Relaxed structures: amorphous Si66Zr19La15 oxynitride with 35% N

A learned potential made each cell by melting and quenching, and DFT then relaxed it at 0 K.

A cell of the glass, with its volume free (La6N22O40Si25Zr7), relaxed in r2SCAN+rVV10:
100
Lattice="10.9817 0 0 0 10.9817 0 0 0 10.9817" pbc="T T T"
N 6.777 7.177 0.007
N 0.036 10.469 0.063
Si 5.236 6.487 0.399
O 6.208 9.897 0.494
Si 10.15 0.957 0.57
Si 10.945 7.11 0.69
Zr 7.959 8.736 0.698
O 6.471 1.61 0.919
O 9.009 2.383 0.87
Zr 2.663 8.226 0.895
N 2.57 10.408 0.923
O 2.808 4.465 1.086
O 8.804 0.066 1.232
O 4.694 8.053 1.419
O 0.731 8.284 1.614
Si 7.872 1.379 1.675
La 4.233 1.594 1.817
O 5.075 5.59 1.863
O 10.36 6.105 1.852
Si 5.682 9.295 1.93
O 0.107 1.226 1.968
Si 3.543 5.149 2.358
Zr 0.965 10.319 2.365
O 2.664 6.527 2.583
N 7.105 8.606 2.633
N 5.049 10.483 2.939
N 2.603 9.008 3.246
N 7.968 1.43 3.363
Si 10.672 5.974 3.463
O 5.926 3.227 3.609
La 7.14 6.255 3.57
N 3.477 4.237 3.744
O 8.339 4.175 3.672
O 10.449 9.572 3.68
N 2.651 0.548 3.94
Si 2.341 7.504 3.902
Si 3.679 10.164 3.874
N 0.215 4.491 3.971
O 9.388 6.947 4.03
Si 7.474 2.869 4.068
La 10.35 2.339 4.31
N 0.732 7.154 4.33
Si 4.824 3.838 4.643
Si 10.362 8.233 4.574
La 6.993 10.005 4.796
N 3.353 7.09 5.199
O 1.754 2.692 5.331
Zr 1.813 4.64 5.256
O 5.521 5.228 5.256
O 4.446 9.566 5.272
Si 2.22 1.106 5.484
O 7.088 7.47 5.495
O 4.643 2.719 5.738
O 7.81 2.677 5.676
O 0.785 0.508 6.016
O 9.82 8.61 6.05
Si 4.392 6.073 6.171
Si 3.794 8.42 6.292
N 6.299 0.698 6.606
N 9.032 0.298 6.73
O 3.416 4.926 6.693
N 3.334 0.784 6.756
Si 4.878 1.549 6.837
Si 7.789 1.493 6.842
O 10.196 2.772 6.788
O 0.665 5.149 6.968
N 5.006 7.42 7.057
Si 6.763 7.621 7.12
N 2.499 9.014 7.169
Si 9.082 9.609 7.216
N 7.48 9.111 7.468
Si 0.088 3.82 7.701
Zr 10.93 0.897 7.813
Si 3.004 10.474 7.927
O 1.185 2.668 8.107
O 7.209 6.434 8.207
La 0.956 7.499 8.301
O 7.849 2.139 8.387
O 4.907 2.166 8.359
N 10.418 9.605 8.356
O 4.396 10.211 8.707
N 1.893 0.332 8.975
O 10.256 4.254 9.012
Zr 3.026 2.471 9.067
La 6.367 10.972 9.287
O 2.619 4.438 9.443
Zr 8.834 3.162 9.84
Si 6.977 5.963 9.766
O 10.238 1.555 9.935
O 1.901 8.855 9.991
Si 9.984 9.491 9.997
O 8.422 9.982 10.027
O 8.063 4.889 10.245
O 5.526 5.303 10.164
Si 1.686 10.45 10.436
Si 2.47 5.366 10.715
N 1.173 6.413 10.749
O 3.641 6.61 10.826
N 9.803 7.953 10.751
O 3.384 1.961 10.85

A cell of the glass, with its volume free (La5N21O40Si25Zr7), relaxed in r2SCAN+rVV10:
98
Lattice="10.7827 0 0 0 10.7827 0 0 0 10.7827" pbc="T T T"
O 5.905 0.902 0.08
Si 1.947 9.709 0.549
N 1.436 0.531 0.592
O 1.233 5.011 0.593
La 8.219 2.394 0.895
Zr 2.413 6.549 1.138
O 9.62 6.892 1.116
O 5.944 3.828 1.183
Si 8.149 6.224 1.194
Si 10.034 8.507 1.195
O 7.078 7.431 1.296
N 0.957 8.47 1.346
N 3.345 9.16 1.295
O 10.218 1.702 2.05
Si 0.944 1.089 2.074
O 6.083 10.134 2.072
N 8.962 9.372 2.216
Si 4.741 3.846 2.279
Si 4.512 9.652 2.326
N 3.808 5.188 2.363
O 8.014 5.216 2.518
O 2.068 2.192 2.721
O 4.981 8.245 3.047
O 7.776 1.5 3.105
O 2.349 7.044 3.123
N 4.705 2.499 3.239
Zr 7.115 8.433 3.178
N 0.787 10.686 3.273
Zr 9.503 0.255 3.482
Zr 1.917 9.03 3.542
N 3.872 10.736 3.518
Si 3.329 1.546 3.613
Zr 6.141 0.784 3.842
Zr 4.197 6.563 4.028
O 0.082 5.737 4.067
Si 7.734 5.743 4.053
O 8.73 7.149 4.121
La 1.338 4.03 4.332
N 6.298 6.511 4.371
O 7.046 9.877 4.517
O 10.343 2.291 4.602
Si 10.252 6.996 4.841
N 0.433 8.324 5.045
O 8.263 4.635 5.126
O 3.4 8.29 5.082
O 2.735 1.879 5.173
O 3.444 5.229 5.453
N 9.639 10.556 5.509
O 6.103 1.248 5.851
Si 0.141 9.615 6.122
Si 10.073 2.27 6.186
N 1.843 10.24 6.195
O 9.714 6.487 6.331
Si 3.193 9.167 6.406
Si 2.082 1.111 6.475
O 5.533 3.921 6.451
O 10.384 3.912 6.489
Si 9.154 4.971 6.485
Si 4.31 4.937 6.839
O 4.575 9.977 6.762
O 0.629 1.67 6.936
Si 5.882 0.128 7.032
Si 8.75 10.706 6.973
N 8.751 1.704 7.126
La 6.835 7.56 7.135
Zr 6.949 2.995 7.436
N 7.257 10.028 7.444
N 4.89 6.289 7.64
O 2.792 8.183 7.584
N 10.061 9.65 7.735
O 2.881 1.492 7.835
O 3.277 4.095 7.789
N 8.109 4.808 7.798
O 5.604 1.246 8.227
Si 2.89 2.87 8.729
O 0.563 7.548 8.793
N 8.589 7.325 8.851
Si 9.931 8.337 8.89
Si 2.086 8.035 9.016
Si 8.764 5.661 9.167
Si 4.638 6.835 9.241
O 1.442 3.232 9.337
O 10.331 5.218 9.32
O 5.652 8.131 9.277
La 10.737 0.89 9.542
N 6.438 3.232 9.466
Si 5.415 1.891 9.746
O 1.934 9.53 9.675
O 3.907 2.493 9.933
N 3.063 7.022 9.925
Si 0.416 4.193 10.227
O 8.61 0.707 10.252
O 5.165 5.653 10.283
O 9.805 9.096 10.386
Si 6.297 4.566 10.486
La 7.138 9.636 10.518
O 10.166 3.04 10.643
N 7.89 5.193 10.629

A cell of the glass, with its volume free (La6N22O40Si25Zr7), relaxed in r2SCAN+rVV10:
100
Lattice="10.8886 0 0 0 10.8886 0 0 0 10.8886" pbc="T T T"
N 2.577 10.713 0.013
O 5.511 2.023 0.061
Si 4.007 7.341 0.319
O 9.969 8.685 0.368
N 1.342 2.229 0.617
O 9.371 6.158 0.801
O 4.441 8.912 0.801
Si 10.57 7.265 0.902
O 3.174 3.854 1.427
O 6.273 10.881 1.417
N 3.383 6.726 1.752
Si 2.478 2.4 1.879
Zr 10.486 2.429 2.094
Zr 3.942 10.291 2.245
O 3.634 1.34 2.311
Si 3.514 5.156 2.33
O 0.186 7.256 2.447
O 8.571 2.496 2.644
O 7.88 9.143 2.755
O 5.055 4.813 2.896
Si 6.742 10.337 2.901
O 10.366 0.441 3.011
O 2.312 9.421 3.026
La 6.104 7.277 3.137
N 1.42 2.247 3.228
O 10.6 4.256 3.152
N 5.34 9.639 3.508
O 2.467 5.27 3.555
Zr 2.369 7.428 3.812
Zr 10.227 6.003 3.901
Zr 1.321 0.234 4.041
N 7.483 0.449 4.055
Si 7.99 2.054 4.07
Zr 9.234 9.989 4.149
Si 5.236 3.951 4.311
O 4.26 7.176 4.378
O 4.016 2.978 4.62
N 6.721 3.068 4.59
N 8.208 5.584 4.602
O 9.196 7.933 4.715
O 0.312 9.55 4.758
La 1.649 3.703 5.147
O 3.112 10.728 5.193
O 9.081 2.191 5.338
N 0.865 6.411 5.269
Si 7.293 4.438 5.536
N 5.695 5.074 5.504
Si 8.172 6.99 5.619
O 6.677 7.631 5.619
O 0.662 1.275 5.848
La 5.218 1.127 5.854
N 2.725 8.045 6.204
O 9.156 10.262 6.22
Zr 4.917 6.676 6.42
Si 2.998 9.664 6.437
O 3.162 5.443 6.474
Si 1.972 6.535 6.637
O 2.776 2.109 6.761
La 10.662 8.458 6.825
Si 9.288 2.751 6.893
N 8.04 4.004 7.021
N 9.036 6.682 7.019
Si 1.515 1.059 7.2
N 10.568 3.899 7.219
O 4.357 10.047 7.257
O 1.759 10.325 7.317
N 6.822 10.801 7.423
Si 9.313 5.117 7.56
Si 8.47 10.812 7.598
N 9.181 1.463 8.082
O 5.804 5.827 8.147
O 4.795 2.156 8.183
N 1.255 6.531 8.153
Si 5.708 9.901 8.234
Si 3.234 2.488 8.333
O 5.813 8.252 8.291
O 9.105 9.676 8.714
N 1.712 1.626 8.829
O 3.04 3.913 9.053
O 9.502 5.261 9.221
O 0.569 8.846 9.205
Si 6.165 6.963 9.278
Si 1.549 7.538 9.449
La 0.76 4.132 9.601
O 7.731 7.052 9.751
N 5.264 10.403 9.792
Si 9.285 1.454 9.873
La 5.42 3.975 9.94
N 3.1 8.099 9.877
Si 10.219 9.622 9.942
N 10.59 0.33 10.295
O 7.83 0.785 10.313
Si 3.725 9.701 10.32
Si 1.382 0.905 10.429
Si 8.435 5.72 10.396
O 9.762 2.772 10.677
O 7.446 4.556 10.737
N 5.32 6.523 10.665
Si 6.245 0.636 10.781
O 0.873 6.749 10.772

A cell of the glass, with its volume free (La6N22O42Si25Zr8), relaxed in r2SCAN+rVV10:
103
Lattice="11.1004 0 0 0 11.1004 0 0 0 11.1004" pbc="T T T"
O 1.749 9.321 0.101
O 4.711 6.711 0.23
Si 4.569 2.522 0.281
O 2.301 6.962 0.305
Si 8.375 7.053 0.359
Zr 3.611 8.515 0.371
O 6.36 4.856 0.476
O 7.858 10.185 0.54
Si 9.412 10.709 0.54
Si 7.847 4.139 0.584
N 3.663 1.078 0.712
N 8.898 5.458 0.844
Zr 0.509 7.817 0.848
Si 2.041 1.601 0.852
O 6.007 2.151 0.894
O 3.956 3.9 0.908
Si 10.547 4.946 1.086
O 10.445 9.619 1.231
O 5.4 9.823 1.272
O 9.607 0.776 1.679
Si 7.044 9.431 1.717
O 10.459 3.499 1.776
N 7.597 7.776 1.798
Si 4.404 0.006 1.877
O 7.789 3.244 1.963
O 0.198 6.026 2.082
O 1.455 1.553 2.304
O 3.115 10.159 2.358
Si 6.317 2.355 2.549
O 3.95 7.789 2.547
La 4.774 5.513 2.726
N 1.234 8.271 2.908
La 0.465 10.717 2.906
N 5.245 0.86 3.009
Zr 9.373 2.299 3.03
Si 2.831 8.708 3.228
N 7.382 10.116 3.223
O 5.458 3.487 3.319
O 7.084 5.573 3.413
Si 7.871 6.976 3.367
N 7.419 1.799 3.827
O 9.491 6.864 3.835
Si 6.552 0.356 3.936
Zr 0.548 6.458 4.077
O 10.12 0.827 4.528
O 9.471 3.701 4.503
O 2.325 5.433 4.592
N 7.364 7.802 4.783
O 2.988 9.095 4.791
Si 7.553 9.44 4.788
La 6.906 3.93 5.318
O 4.847 5.218 5.362
N 6.43 10.628 5.441
O 0.795 10.435 5.452
N 9.052 9.624 5.685
N 0.646 7.848 5.76
Si 10.32 10.902 5.777
Si 3.338 5.069 5.892
N 10.685 5.564 5.892
Si 1.777 9.139 5.91
Si 10.151 3.927 5.963
Zr 9.133 7.173 5.967
O 0.403 2.992 6.217
N 3.153 3.481 6.685
O 7.648 5.976 6.723
Si 6.202 0.216 6.959
O 9.007 3.384 6.988
N 6.104 1.905 7.119
O 2.849 6.1 7.092
Si 1.602 3.117 7.287
Zr 0.895 6.554 7.335
N 2.505 9.323 7.411
O 5.306 8.378 7.509
Si 8.839 9.873 7.453
N 10.115 11.041 7.472
O 4.715 10.923 7.69
Zr 4.237 2.083 7.886
O 7.436 10.679 7.886
N 8.779 8.245 8.008
Si 4.082 9.344 8.002
Zr 6.678 7.046 8.087
O 1.152 4.455 8.299
N 1.841 1.802 8.371
N 10.039 5.85 8.523
La 8.556 1.853 8.726
O 0.309 7.989 8.765
O 5.384 5.658 9.041
Si 9.866 7.423 9.147
La 0.885 10.239 9.103
Si 10.863 4.663 9.35
O 10.693 2.95 9.476
O 4.012 9.182 9.63
O 4.535 2.719 9.745
Si 1.01 2.167 9.792
O 9.71 0.032 10.116
N 7.236 7.032 10.166
La 2.901 5.112 10.287
O 8.124 3.301 10.356
Si 5.945 6.039 10.537
O 1.006 0.854 10.823
N 0.391 5.168 10.798
N 9.762 7.753 10.79
O 1.9 2.955 10.947

A cell of the glass, with its volume free (La6N22O40Si25Zr7), relaxed in r2SCAN+rVV10:
100
Lattice="10.8767 0 0 0 10.8767 0 0 0 10.8767" pbc="T T T"
N 3.107 1.565 0.125
Si 9.412 10.243 0.339
La 7.517 2.449 0.609
Si 0.142 4.105 0.576
O 7.362 4.812 0.66
Si 5.421 9.494 0.66
N 10.257 5.573 1.098
O 10.639 9.494 1.101
La 3.454 3.691 1.188
O 5.171 5.712 1.323
Si 4.866 7.312 1.415
O 4.268 10.35 1.43
Si 3.095 0.642 1.523
O 8.276 10.516 1.496
N 6.219 8.343 1.805
N 0.739 3.298 2.068
N 1.584 0.246 2.192
O 5.909 2.814 2.289
O 2.259 5.603 2.319
O 3.612 7.778 2.251
Si 0.532 9.897 2.489
Si 9.572 5.652 2.597
O 8.39 6.83 2.778
N 3.466 1.708 2.858
O 8.801 4.092 2.952
Si 1.17 4.627 3.021
Si 8.551 10.718 3.095
O 8.433 1.487 3.158
Si 7.209 8.021 3.197
Si 5.032 2.037 3.447
O 1.097 8.717 3.472
O 10.119 10.411 3.464
La 6.519 4.859 3.571
Zr 1.393 1.837 3.725
N 0.027 5.689 3.731
Zr 2.433 7.126 3.678
O 7.84 9.43 3.773
Si 8.963 2.803 4.02
O 2.232 3.852 4.105
N 5.693 0.682 4.159
N 4.205 5.78 4.319
N 6.478 7.247 4.503
O 10.411 2.636 4.662
N 5.02 3.245 4.676
O 1.169 0.238 4.887
Si 3.704 4.281 4.902
O 3.827 8.214 4.953
La 3.608 10.516 5.027
O 7.848 3.134 5.189
Si 4.939 7.052 5.201
O 9.002 5.483 5.43
Si 10.64 6.039 5.421
O 1.708 6.47 5.555
O 10.243 7.655 5.565
Zr 0.119 9.564 5.608
O 8.229 0.65 5.889
Zr 6.316 1.5 5.866
O 2.914 1.748 5.988
N 3.204 4.306 6.499
O 5.357 10.543 6.633
N 0.259 4.921 6.705
La 7.912 7.165 6.739
O 1.755 9.341 6.715
Zr 9.346 3.859 6.821
Si 1.907 5.423 6.84
O 5.238 6.766 6.802
Si 3.565 2.735 7.111
N 9.858 9.98 7.343
Si 8.85 0.491 7.373
N 5.098 2.124 7.592
O 8.3 5.018 7.949
N 9.415 1.985 7.991
O 7.528 0.104 8.325
N 2.473 6.064 8.301
O 9.799 7.409 8.331
Si 2.216 9.604 8.276
Zr 4.964 0.25 8.447
O 6.748 8.419 8.462
O 3.617 8.769 8.465
N 2.861 0.284 8.565
O 2.779 3.043 8.661
Zr 4.535 6.992 8.722
Si 10.175 8.931 8.68
O 0.865 9.192 9.153
Si 7.35 9.644 9.311
Si 2.567 4.791 9.397
O 0.753 1.569 9.495
Si 2.343 1.58 9.536
Si 10.109 2.051 9.556
O 6.281 6.11 9.631
N 8.938 9.25 9.94
O 4.05 5.248 10.02
La 8.857 5.967 10.061
N 6.182 10.369 10.333
N 9.774 3.446 10.436
O 9.485 0.878 10.605
O 5.586 3.397 10.589
N 1.582 4.345 10.604
Si 5.885 4.987 10.74
O 4.669 8.085 10.825

A cell of the glass, with its volume free (La5N21O40Si25Zr7), relaxed in r2SCAN+rVV10:
98
Lattice="10.7498 0 0 0 10.7498 0 0 0 10.7498" pbc="T T T"
O 0.707 5.846 0.214
N 5.162 7.99 0.182
O 6.028 10.557 0.194
Zr 9.001 3.444 0.328
N 4.91 2.269 0.428
N 7.776 8.403 0.434
Si 6.366 1.377 0.614
Zr 7.375 6.28 0.576
O 6.756 4.227 0.726
Si 3.615 8.457 0.729
Si 5.115 3.979 0.811
Si 6.316 9.078 0.967
La 2.498 0.954 1.22
O 10.545 2.635 1.273
Zr 0.926 7.938 1.333
N 0.906 9.972 1.362
O 9.049 5.167 1.671
O 9.267 0.263 2.044
O 6.769 1.378 2.244
O 4.598 4.567 2.228
O 6.453 6.468 2.309
N 3.116 8.224 2.34
O 6.048 9.383 2.51
Si 10.73 10.49 2.636
Si 8.229 1.09 2.928
Si 10.561 2.641 2.893
N 0.128 6.825 2.957
Si 9.861 5.483 3.099
O 8.913 2.557 3.247
Si 5.413 5.611 3.167
N 0.717 1.267 3.387
O 0.212 4.132 3.404
O 3.398 0.885 3.538
N 10.475 9.363 3.831
Si 3.412 7.794 3.958
O 8.022 0.379 4.343
O 6 4.609 4.325
N 4.452 6.467 4.306
Si 0.368 7.858 4.31
La 5.632 0.014 4.39
Si 2.086 1.077 4.482
N 8.914 5.492 4.474
O 1.955 7.603 4.734
O 4.02 8.973 5.023
Zr 8.985 9.465 5.399
O 1.928 10.478 5.427
O 2.341 2.293 5.537
Si 4.992 5.288 5.546
O 5.778 2.216 5.649
La 7.826 3.528 5.631
N 10.28 7.637 5.785
La 1.057 4.379 5.92
Si 9.08 6.402 5.892
O 10.233 2.535 5.966
O 3.671 4.413 5.961
O 7.782 7.427 6.2
Si 3.231 9.855 6.178
O 7.06 9.722 6.255
O 4.321 0.263 6.507
Zr 4.203 2.462 6.708
N 10.074 10.464 6.656
N 6.132 5.248 6.753
N 9.465 5.154 6.981
Si 10.148 1.335 7.072
Si 7.107 8.478 7.324
O 2.881 9.308 7.649
O 8.71 1.668 7.833
La 0.593 8.913 7.921
O 0.669 1.509 8.122
O 1.819 4.008 8.133
N 5.676 8.52 8.205
Si 6.167 4.77 8.339
O 8.38 8.402 8.404
O 5.008 3.528 8.465
O 7.622 3.955 8.538
Si 9.146 4.569 8.473
O 0.702 6.512 8.489
O 6.51 0.495 8.555
O 3.892 1.488 8.665
O 3.804 6.692 8.717
Zr 4.756 10.343 8.877
Si 7.973 0.943 9.098
Si 1.014 2.836 9.056
Si 5.216 7.28 9.287
N 10.187 3.53 9.362
N 6.301 6.011 9.503
Zr 2.458 5.599 9.65
O 8.982 10.493 9.621
O 9.048 5.752 9.742
Si 3.861 2.823 9.773
Si 10.529 6.546 9.832
Si 8.801 8.906 9.951
N 2.169 2.54 10.231
N 10.315 8.164 10.233
N 7.759 1.863 10.533
N 3.929 4.492 10.479
O 2.465 7.56 10.709
O 3.5 9.945 10.671
